Relaxed structures from a DFT study of one Ir atom on free-standing pristine monolayer 1H-TaS2

They can include metastable forms and reference structures, such as a clean host or a free molecule. Learned potentials proposed many of the starting structures, and made any amorphous part.

A slab (1 Ir, 32 S and 16 Ta atoms, net moment 2 μB), relaxed in rev-vdW-DF2:
49
Lattice="13.3021 0 0 -6.6511 11.52 0 0 0 17" pbc="T T F"
S 1.662 0.984 6.394
S 4.985 0.968 6.38
S 8.32 0.961 6.384
S 11.632 0.964 6.393
S -0.009 3.847 6.441
S 3.322 3.845 6.424
S 6.652 3.84 6.405
S 9.979 3.834 6.384
S -1.658 6.724 6.419
S 4.982 6.721 6.424
S 8.306 6.719 6.379
S -3.303 9.587 6.41
S -0.001 9.593 6.419
S 3.316 9.604 6.441
S 6.63 9.589 6.394
S 1.653 6.726 6.487
Ta -4.993 10.563 7.848
Ta -0.015 1.883 7.983
Ta 3.349 1.897 7.975
Ta 6.672 1.905 7.96
Ta 9.952 1.934 7.963
Ta 1.669 4.749 8.011
Ta -1.721 4.801 7.981
Ta 5.013 4.786 7.979
Ta 8.337 4.79 7.96
Ta -3.364 7.647 7.978
Ta -0.057 7.713 8.012
Ta 3.373 7.7 8.011
Ta 6.683 7.671 7.975
Ta -1.654 10.61 7.978
Ta 1.633 10.611 7.981
Ta 5.013 10.592 7.983
S -0.039 3.845 9.541
S 6.665 3.832 9.526
S 1.653 6.726 9.545
S -3.257 9.561 9.536
S 3.301 9.632 9.541
S 1.668 1.042 9.558
S 5 0.979 9.555
S 8.318 0.977 9.552
S 11.618 0.973 9.552
S 3.352 3.84 9.553
S 9.964 3.828 9.552
S -1.679 6.701 9.562
S 5.002 6.698 9.553
S 8.304 6.7 9.555
S 0.009 9.624 9.562
S 6.583 9.554 9.557
Ir -4.984 10.557 10.621

A slab (1 Ir, 32 S and 16 Ta atoms, net moment 2 μB), relaxed in rev-vdW-DF2:
49
Lattice="13.3021 0 0 -6.6511 11.52 0 0 0 17" pbc="T T F"
S -0.001 3.911 6.246
S -3.263 9.565 6.242
S 3.262 9.566 6.245
S 1.712 0.992 6.283
S 5.007 0.976 6.308
S 8.29 0.978 6.313
S 11.582 0.992 6.273
S 3.346 3.849 6.313
S 6.646 3.842 6.27
S 9.95 3.85 6.312
S -1.672 6.716 6.315
S 1.665 6.718 6.315
S 4.99 6.697 6.313
S 8.309 6.696 6.307
S 6.648 9.542 6.279
S -0.001 9.611 6.313
Ta -0.009 1.979 7.743
Ta -4.925 10.52 7.746
Ta 4.932 10.534 7.743
Ta 3.403 1.952 7.893
Ta 6.649 1.999 7.893
Ta 9.907 1.959 7.897
Ta -1.676 4.762 7.861
Ta 1.672 4.766 7.86
Ta 5.046 4.766 7.894
Ta 8.245 4.762 7.892
Ta 6.661 7.6 7.891
Ta -3.365 7.693 7.861
Ta -0.004 7.685 7.865
Ta 3.359 7.691 7.86
Ta -1.691 10.587 7.862
Ta 1.688 10.588 7.861
S 1.556 0.905 9.328
S 11.734 0.903 9.337
S 6.643 9.721 9.33
S -0.001 3.833 9.409
S -1.675 6.714 9.412
S 1.667 6.717 9.413
S 4.974 6.712 9.448
S -3.33 9.603 9.414
S -0.002 9.614 9.415
S 3.331 9.605 9.41
S 5.006 0.955 9.454
S 8.292 0.957 9.451
S 6.647 3.843 9.517
S 3.326 3.857 9.45
S 9.968 3.86 9.451
S 8.326 6.707 9.452
Ir -6.644 11.518 10.758

A slab (1 Ir, 32 S and 16 Ta atoms, net moment 2 μB), relaxed in rev-vdW-DF2:
49
Lattice="13.3021 0 0 -6.6511 11.52 0 0 0 17" pbc="T T F"
S 1.579 0.204 6.118
S -3.149 9.509 7.192
S 6.405 9.516 7.189
S 0.09 3.759 7.33
S 8.261 6.683 7.314
S 8.224 0.996 7.45
S 11.527 0.992 7.363
S 9.93 3.858 7.433
S -1.676 6.658 7.378
S 1.63 6.67 7.423
S 4.907 6.705 7.416
S -0.025 9.58 7.396
S 3.226 9.598 7.409
Ta 1.767 1.973 7.493
S 6.584 3.832 7.463
S 4.737 1.04 7.593
S 3.303 3.822 7.627
Ta -5.019 10.406 8.39
Ta -3.397 7.659 8.857
Ta 6.636 7.684 8.88
Ta -1.639 10.55 8.945
Ta 4.896 10.624 8.888
Ta 6.579 1.938 9.043
Ta 9.927 1.931 8.999
Ir -0.454 2.116 9.015
Ta -1.666 4.778 8.983
Ta 8.242 4.856 8.965
Ta -0.042 7.639 8.961
Ta 3.253 7.68 8.993
Ta 1.584 10.576 8.992
Ta 1.565 4.901 9.1
Ta 4.988 4.882 9.068
Ta 3.668 2.22 9.629
S 1.603 0.961 9.694
S -3.479 9.682 10.29
S 6.719 9.735 10.27
S 9.921 3.896 10.532
S -1.76 6.738 10.488
S 8.283 6.795 10.487
S 5 6.85 10.547
S -0.063 9.559 10.534
S 3.316 9.646 10.508
S 11.536 0.939 10.577
S 8.28 0.993 10.561
S -0.082 3.856 10.635
S 6.645 3.871 10.594
S 1.591 6.794 10.603
S 5.098 0.78 10.788
S 3.258 4.123 10.882

A slab (1 Ir, 32 S and 16 Ta atoms, net moment 2 μB), relaxed in rev-vdW-DF2:
49
Lattice="13.3021 0 0 -6.6511 11.52 0 0 0 17" pbc="T T F"
S 1.866 0.831 6.704
S 11.408 0.835 6.695
S -0.018 4.086 6.695
S 4.989 0.978 6.839
S 8.289 0.978 6.84
S 6.643 3.841 6.825
S -1.701 6.716 6.84
S 1.676 6.711 6.837
S 4.98 6.713 6.828
S 8.298 6.709 6.825
S -3.352 9.573 6.839
S 3.33 9.576 6.837
S 3.274 3.812 6.873
S 10.006 3.812 6.869
S -0.014 9.597 6.88
S 6.64 9.641 6.873
Ir -0.013 1.916 7.408
Ta 3.292 1.845 8.424
Ta 9.985 1.848 8.422
Ta 6.639 1.936 8.392
Ta -1.606 4.811 8.422
Ta 1.573 4.805 8.421
Ta 4.975 4.789 8.391
Ta 8.311 4.79 8.392
Ta -0.006 7.615 8.4
Ta -3.355 7.666 8.392
Ta 3.33 7.666 8.389
Ta 6.644 7.68 8.391
Ta -4.951 10.609 8.424
Ta -1.73 10.587 8.402
Ta 1.706 10.581 8.4
Ta 4.929 10.618 8.42
Ta -0.014 1.917 9.745
S -0.013 9.596 9.913
S 5.014 0.975 9.964
S 8.265 0.974 9.961
S 3.299 3.828 9.95
S 6.642 3.846 9.958
S 9.981 3.826 9.956
S -1.709 6.738 9.961
S 1.687 6.733 9.96
S 4.983 6.711 9.952
S 8.294 6.707 9.958
S -3.336 9.553 9.964
S 3.316 9.555 9.961
S 6.639 9.611 9.95
S 1.939 0.789 10.304
S 11.334 0.789 10.305
S -0.015 4.172 10.305

A slab (1 Ir, 32 S and 16 Ta atoms, net moment 2 μB), relaxed in rev-vdW-DF2:
49
Lattice="13.3021 0 0 -6.6511 11.52 0 0 0 17" pbc="T T F"
S 12.179 0.648 6.607
S 1.901 1.512 6.58
S 6.291 9.117 6.581
S -0.05 3.984 6.904
S 3.175 9.571 6.904
S 4.988 0.941 7.035
S 8.326 0.962 6.972
S 6.651 3.84 6.986
S 9.981 3.828 6.973
S 3.377 3.95 6.97
S 4.919 6.62 6.969
S 8.33 6.73 7.036
S -1.745 6.774 7.006
S 1.589 6.762 7.017
S -0.088 9.644 7.005
Ir -5.747 10.998 6.992
S -3.6 9.758 7.26
Ta 0.223 2.02 8.298
Ta 5.012 10.317 8.299
Ta 3.359 2.067 8.535
Ta -1.682 4.821 8.536
Ta 1.664 4.802 8.53
Ta 6.539 7.577 8.535
Ta 3.324 7.677 8.53
Ta 1.634 10.566 8.536
Ta 6.671 1.96 8.565
Ta 9.888 1.971 8.558
Ta 5.016 4.784 8.588
Ta 8.289 4.762 8.565
Ta -3.34 7.68 8.645
Ta -0.1 7.738 8.577
Ta -1.67 10.573 8.645
Ta -4.93 10.525 9.264
S 11.733 0.906 9.682
S -0.029 3.791 10.031
S 3.352 9.649 10.031
S 4.997 0.998 10.135
S 8.341 0.964 10.124
S 9.986 3.815 10.125
S 3.317 3.903 10.14
S 1.623 6.743 10.079
S 4.929 6.695 10.141
S 8.285 6.694 10.135
S 1.697 1.162 10.172
S 6.666 3.831 10.159
S -1.667 6.677 10.163
S 6.492 9.468 10.173
S 0.035 9.625 10.163
S -3.149 9.498 10.42

A slab (1 Ir, 32 S and 16 Ta atoms, net moment 2 μB), relaxed in rev-vdW-DF2:
49
Lattice="13.3021 0 0 -6.6511 11.52 0 0 0 17" pbc="T T F"
S 6.649 8.691 6.377
Ir 6.647 10.656 7.217
S 1.585 0.976 7.301
S 11.714 0.979 7.304
S 6.648 3.829 7.321
S 4.86 6.712 7.344
S 8.441 6.712 7.342
S 4.988 0.962 7.393
S 8.306 0.966 7.397
S 3.303 3.809 7.365
S 9.992 3.813 7.371
S -0.002 3.859 7.354
S -1.634 6.73 7.409
S 1.631 6.73 7.412
S -3.28 9.664 7.411
S 0.002 9.652 7.422
S 3.274 9.662 7.417
Ta 6.652 7.844 8.763
Ta 6.637 1.942 8.947
Ta 0.001 1.968 8.942
Ta -1.657 4.769 8.936
Ta 1.664 4.771 8.934
Ta 5.002 4.78 8.882
Ta 8.29 4.788 8.882
Ta -3.305 7.772 8.936
Ta 3.313 7.765 8.939
Ta 3.348 1.884 8.963
Ta 9.951 1.883 8.964
Ta -0.005 7.748 8.976
Ta -1.641 10.59 9.012
Ta 1.644 10.603 9.014
Ta -4.842 10.606 9.087
Ta 4.838 10.605 9.088
S 5.045 6.766 10.368
S 8.258 6.772 10.367
S 6.648 9.635 10.446
S 1.646 1.022 10.549
S 11.651 1.024 10.548
S -0.002 3.856 10.52
S 3.35 3.857 10.484
S 6.648 3.898 10.481
S 9.943 3.861 10.479
S -1.672 6.705 10.492
S 1.667 6.705 10.489
S 4.992 1.018 10.552
S 8.3 1.023 10.551
S -3.274 9.577 10.622
S 0 9.628 10.583
S 3.267 9.578 10.623

A slab (1 Ir, 32 S and 16 Ta atoms, net moment 2 μB), relaxed in rev-vdW-DF2:
49
Lattice="13.3021 0 0 -6.6511 11.52 0 0 0 17" pbc="T T F"
S 4.961 0.944 6.825
S 8.338 0.947 6.824
S -0.002 3.836 6.842
S 3.298 3.824 6.82
S 6.643 3.844 6.761
S 10 3.825 6.825
S 4.988 6.751 6.82
S 8.315 6.751 6.825
S -3.332 9.604 6.838
S 3.328 9.6 6.841
S -1.661 6.724 6.854
S 1.651 6.726 6.854
S -0.003 9.595 6.854
S 1.618 0.935 6.962
S 11.682 0.937 6.959
S 6.65 9.65 6.964
Ta 6.652 1.937 8.335
Ta 4.99 4.799 8.336
Ta 8.3 4.79 8.335
Ta 3.318 1.917 8.408
Ta 9.982 1.916 8.41
Ta -1.663 4.793 8.413
Ta 1.671 4.793 8.414
Ta -3.339 7.687 8.416
Ta -0.006 7.682 8.416
Ta 3.335 7.675 8.414
Ta 6.651 7.686 8.41
Ta -1.675 10.567 8.415
Ta 1.668 10.565 8.412
Ta 0.002 2.045 8.488
Ta -4.876 10.496 8.49
Ta 4.882 10.503 8.482
S 5.042 0.98 9.939
S 8.255 0.981 9.938
S 6.644 3.843 9.908
S 3.369 3.878 9.943
S 9.929 3.879 9.939
S 4.976 6.662 9.944
S 8.324 6.661 9.94
S 0 3.907 10.023
S -1.666 6.718 9.973
S 1.662 6.721 9.972
S -3.269 9.567 10.032
S 0.001 9.604 9.972
S 3.268 9.568 10.019
S 1.939 1.128 10.236
S 11.353 1.133 10.239
S 6.646 9.269 10.239
Ir 6.645 11.516 10.205

A slab (1 Ir, 32 S and 16 Ta atoms, net moment 2 μB), relaxed in rev-vdW-DF2:
49
Lattice="13.3021 0 0 -6.6511 11.52 0 0 0 17" pbc="T T F"
S 1.94 0.767 6.696
S 11.336 0.767 6.695
S -0.013 4.15 6.696
S 5.016 0.953 7.036
S 8.266 0.952 7.039
S 3.301 3.806 7.05
S 6.643 3.824 7.042
S 9.983 3.804 7.045
S -1.708 6.715 7.04
S 1.688 6.711 7.04
S 4.984 6.689 7.048
S 8.295 6.685 7.042
S -3.334 9.531 7.036
S 3.317 9.533 7.04
S 6.64 9.588 7.05
S -0.011 9.574 7.087
Ta -0.013 1.894 7.256
Ta 3.293 1.823 8.576
Ta 9.987 1.825 8.578
Ta 6.64 1.914 8.608
Ta -1.604 4.789 8.578
Ta 1.574 4.782 8.58
Ta 4.977 4.766 8.609
Ta 8.312 4.768 8.608
Ta -3.354 7.644 8.608
Ta -0.005 7.592 8.601
Ta 3.331 7.644 8.611
Ta 6.646 7.657 8.609
Ta -4.949 10.587 8.576
Ta -1.729 10.565 8.598
Ta 1.708 10.558 8.6
Ta 4.931 10.596 8.579
Ir -0.012 1.893 9.593
S 3.276 3.789 10.127
S 10.007 3.789 10.131
S -0.013 9.574 10.12
S 6.641 9.618 10.127
S 4.99 0.957 10.161
S 8.29 0.956 10.16
S 6.644 3.819 10.175
S -1.699 6.693 10.161
S 1.678 6.689 10.163
S 4.981 6.691 10.172
S 8.3 6.687 10.175
S -3.35 9.551 10.162
S 3.331 9.553 10.163
S 1.868 0.809 10.296
S 11.408 0.813 10.305
S -0.017 4.063 10.305

A slab (1 Ir, 32 S and 16 Ta atoms, net moment 2 μB), relaxed in rev-vdW-DF2:
49
Lattice="13.3021 0 0 -6.6511 11.52 0 0 0 17" pbc="T T F"
S 5.253 6.643 6.124
S 1.452 6.713 6.223
S 11.665 1.063 6.422
S 3.359 3.83 6.399
S 0.035 3.859 6.441
S 8.403 6.749 6.391
S 6.703 9.663 6.359
S 1.735 0.983 6.461
S 5.065 0.955 6.513
S 6.755 3.778 6.451
S 10.011 3.828 6.485
S -1.666 6.801 6.467
S -3.268 9.673 6.511
S 8.388 0.842 6.729
S 0.142 9.699 6.705
S 3.348 9.654 7.3
Ta 3.411 7.241 7.394
Ta 5.053 4.762 7.932
Ta 6.777 7.718 7.901
Ta 0.033 1.955 7.995
Ta 3.402 1.961 8.032
Ta 1.721 4.845 7.955
Ta -1.631 4.86 8.005
Ta 8.351 4.873 8.007
Ta -3.351 7.727 8.037
Ta -5.013 10.579 8.013
Ir 5.384 10.854 7.978
Ta 6.655 1.949 8.117
Ta 10.067 1.978 8.109
Ta -0.019 7.678 8.052
Ta -1.656 10.635 8.137
Ta 1.547 10.665 8.602
S 4.979 6.752 9.387
S 1.838 6.883 9.412
S 0.065 3.905 9.541
S 3.352 3.902 9.542
Ta 4.15 9.013 9.507
S 1.697 0.995 9.565
S 11.715 1.042 9.628
S 6.676 3.928 9.585
S 10.016 3.93 9.596
S -1.669 6.759 9.597
S 8.279 6.778 9.58
S -3.379 9.642 9.615
S 4.981 1.028 9.678
S 6.538 9.567 9.666
S 8.355 1.219 9.806
S -0.172 9.498 9.8
S 2.699 10.052 10.876

A slab (32 S and 16 Ta atoms), relaxed in rev-vdW-DF2:
48
Lattice="13.3021 0 0 -6.6511 11.52 0 0 0 17" pbc="T T F"
S 1.655 0.965 6.944
S 4.991 0.956 6.926
S 8.312 0.957 6.921
S 11.633 0.967 6.941
S -0.009 3.843 6.94
S 6.655 3.831 6.932
S 9.982 3.837 6.937
S -1.662 6.723 6.921
S 1.652 6.728 6.934
S 4.978 6.726 6.943
S 8.324 6.721 6.932
S -3.321 9.599 6.926
S -0.001 9.601 6.924
S 3.313 9.605 6.933
S 3.317 3.842 6.952
S 6.646 9.606 6.952
Ta -0.005 1.923 8.502
Ta 3.354 1.897 8.501
Ta 6.656 1.903 8.5
Ta 9.943 1.917 8.501
Ta -1.676 4.831 8.5
Ta 1.652 4.819 8.5
Ta 5.019 4.793 8.5
Ta 8.31 4.802 8.5
Ta -3.308 7.684 8.5
Ta -0.018 7.696 8.5
Ta 3.314 7.687 8.5
Ta 6.673 7.657 8.5
Ta -4.953 10.546 8.5
Ta -1.654 10.555 8.5
Ta 1.639 10.567 8.5
Ta 4.967 10.559 8.5
S 3.318 3.842 10.048
S 6.646 9.605 10.048
S 1.655 0.964 10.058
S 4.992 0.955 10.074
S 8.311 0.957 10.079
S 11.632 0.966 10.061
S -0.009 3.844 10.062
S 6.655 3.831 10.068
S 9.981 3.838 10.063
S -1.662 6.724 10.079
S 1.652 6.728 10.066
S 4.978 6.726 10.056
S 8.324 6.721 10.068
S -3.32 9.599 10.074
S -0.001 9.6 10.076
S 3.313 9.605 10.067
